Relaxed crystal structures

Sr2Mg12Pd7 (P-6), relaxed in r2SCAN+rVV10:
{"group": "P-6", "cell": {"a": 10.824, "c": 4.189}, "sites": [["Sr", "1a", 0, 0, 0], ["Sr", "1d", "1/3", "2/3", 0.5], ["Mg", "3j", 0.1028, 0.3867, 0], ["Mg", "3j", 0.3907, 0.2095, 0], ["Mg", "3k", 0.0512, 0.761, 0.5], ["Mg", "3k", 0.5448, 0.1185, 0.5], ["Pd", "1e", "2/3", "1/3", 0], ["Pd", "3j", 0.0646, 0.6124, 0], ["Pd", "3k", 0.2566, 0.043, 0.5]]}

SrMg5Si2 (Immm), relaxed in r2SCAN+rVV10:
{"group": "Immm", "cell": {"a": 4.284, "b": 8.043, "c": 10.612}, "sites": [["Sr", "2a", 0, 0, 0], ["Mg", "2d", 0.5, 0, 0.5], ["Mg", "8l", 0, 0.1843, 0.3476], ["Si", "4j", 0.5, 0, 0.2433]]}

SrMg6Zn2 (P4/mmm), relaxed in r2SCAN+rVV10:
{"group": "P4/mmm", "cell": {"a": 4.509, "c": 10.26}, "sites": [["Sr", "1a", 0, 0, 0], ["Mg", "1b", 0, 0, 0.5], ["Mg", "1d", 0.5, 0.5, 0.5], ["Mg", "4i", 0, 0.5, 0.2839], ["Zn", "2h", 0.5, 0.5, 0.1224]]}

Sr2Mg13Zn4 (C2/m), relaxed in r2SCAN+rVV10:
{"group": "C2/m", "cell": {"a": 11.477, "b": 9.864, "c": 7.695, "beta": 99.4}, "sites": [["Sr", "4i", 0.3351, 0, 0.6605], ["Mg", "4i", 0.106, 0, 0.908], ["Mg", "2c", 0, 0, 0.5], ["Mg", "4g", 0, 0.3209, 0], ["Mg", "8j", 0.1487, 0.1509, 0.2828], ["Mg", "8j", 0.5981, 0.2368, 0.6624], ["Zn", "4e", 0.25, 0.25, 0], ["Zn", "4i", 0.3352, 0, 0.1425]]}

Sr2Mg17 (R-3m), relaxed in r2SCAN+rVV10:
{"group": "R-3m", "cell": {"a": 10.479, "c": 15.346}, "sites": [["Sr", "6c", 0, 0, 0.3379], ["Mg", "6c", 0, 0, 0.0985], ["Mg", "9d", 0.5, 0, 0.5], ["Mg", "18f", 0.2955, 0, 0], ["Mg", "18h", 0.1659, 0.8341, 0.4862]]}

SrMg4Pd2 (P42/mnm), relaxed in r2SCAN+rVV10:
{"group": "P4_2/mnm", "cell": {"a": 8.288, "c": 4.413}, "sites": [["Sr", "2a", 0, 0, 0], ["Mg", "8i", 0.1619, 0.5883, 0], ["Pd", "4f", 0.2718, 0.2718, 0]]}

SrMg6In4 (P-6m2), relaxed in r2SCAN+rVV10:
{"group": "P-6m2", "cell": {"a": 8.292, "c": 4.629}, "sites": [["Sr", "1a", 0, 0, 0], ["Mg", "3j", 0.5336, 0.4664, 0], ["Mg", "3k", 0.2071, 0.7929, 0.5], ["In", "1c", "1/3", "2/3", 0], ["In", "3k", 0.8003, 0.1997, 0.5]]}

SrMg6In4 (P-6m2), relaxed in PBEsol:
{"group": "P-6m2", "cell": {"a": 8.307, "c": 4.59}, "sites": [["Sr", "1a", 0, 0, 0], ["Mg", "3j", 0.5329, 0.4671, 0], ["Mg", "3k", 0.2059, 0.7941, 0.5], ["In", "1c", "1/3", "2/3", 0], ["In", "3k", 0.8, 0.2, 0.5]]}

SrMg6Zn3 (P21/m), relaxed in r2SCAN+rVV10:
{"group": "P2_1/m", "cell": {"a": 8.307, "b": 4.576, "c": 11.796, "beta": 101.07}, "sites": [["Sr", "2e", 0.0578, 0.25, 0.239], ["Mg", "2e", 0.1088, 0.25, 0.5691], ["Mg", "2e", 0.3321, 0.25, 0.8594], ["Mg", "2e", 0.3987, 0.25, 0.4657], ["Mg", "2e", 0.6004, 0.25, 0.723], ["Mg", "2e", 0.66, 0.25, 0.3203], ["Mg", "2e", 0.7293, 0.25, 0.9834], ["Zn", "2e", 0.0643, 0.25, 0.9687], ["Zn", "2e", 0.4286, 0.25, 0.1212], ["Zn", "2e", 0.7822, 0.25, 0.553]]}

SrMg6Zn3 (C2/m), relaxed in r2SCAN+rVV10:
{"group": "C2/m", "cell": {"a": 11.263, "b": 9.759, "c": 27.142, "beta": 91.68}, "sites": [["Sr", "2a", 0, 0, 0], ["Sr", "4i", 0.2561, 0, 0.1793], ["Sr", "4i", 0.9099, 0, 0.267], ["Sr", "4i", 0.175, 0, 0.4563], ["Mg", "4i", 0.5094, 0, 0.1093], ["Mg", "4i", 0.7393, 0, 0.0587], ["Mg", "4i", 0.4276, 0, 0.388], ["Mg", "4i", 0.6571, 0, 0.3358], ["Mg", "4g", 0, 0.3509, 0], ["Mg", "8j", 0.6269, 0.3068, 0.0858], ["Mg", "8j", 0.249, 0.3527, 0.1657], ["Mg", "8j", 0.9202, 0.3517, 0.2816], ["Mg", "8j", 0.5419, 0.3196, 0.3617], ["Mg", "8j", 0.1637, 0.3516, 0.4418], ["Mg", "8j", 0.4965, 0.2521, 0.1795], ["Mg", "8j", 0.1713, 0.2463, 0.2675], ["Mg", "8j", 0.413, 0.2541, 0.4563], ["Zn", "4e", 0.25, 0.25, 0], ["Zn", "8j", 0.8768, 0.2487, 0.0841], ["Zn", "8j", 0.7922, 0.2502, 0.3619], ["Zn", "4i", 0.2967, 0, 0.0468], ["Zn", "4i", 0.9524, 0, 0.1261], ["Zn", "4i", 0.5857, 0, 0.2244], ["Zn", "4i", 0.2179, 0, 0.3205], ["Zn", "4i", 0.8662, 0, 0.4032], ["Zn", "2d", 0, 0.5, 0.5]]}
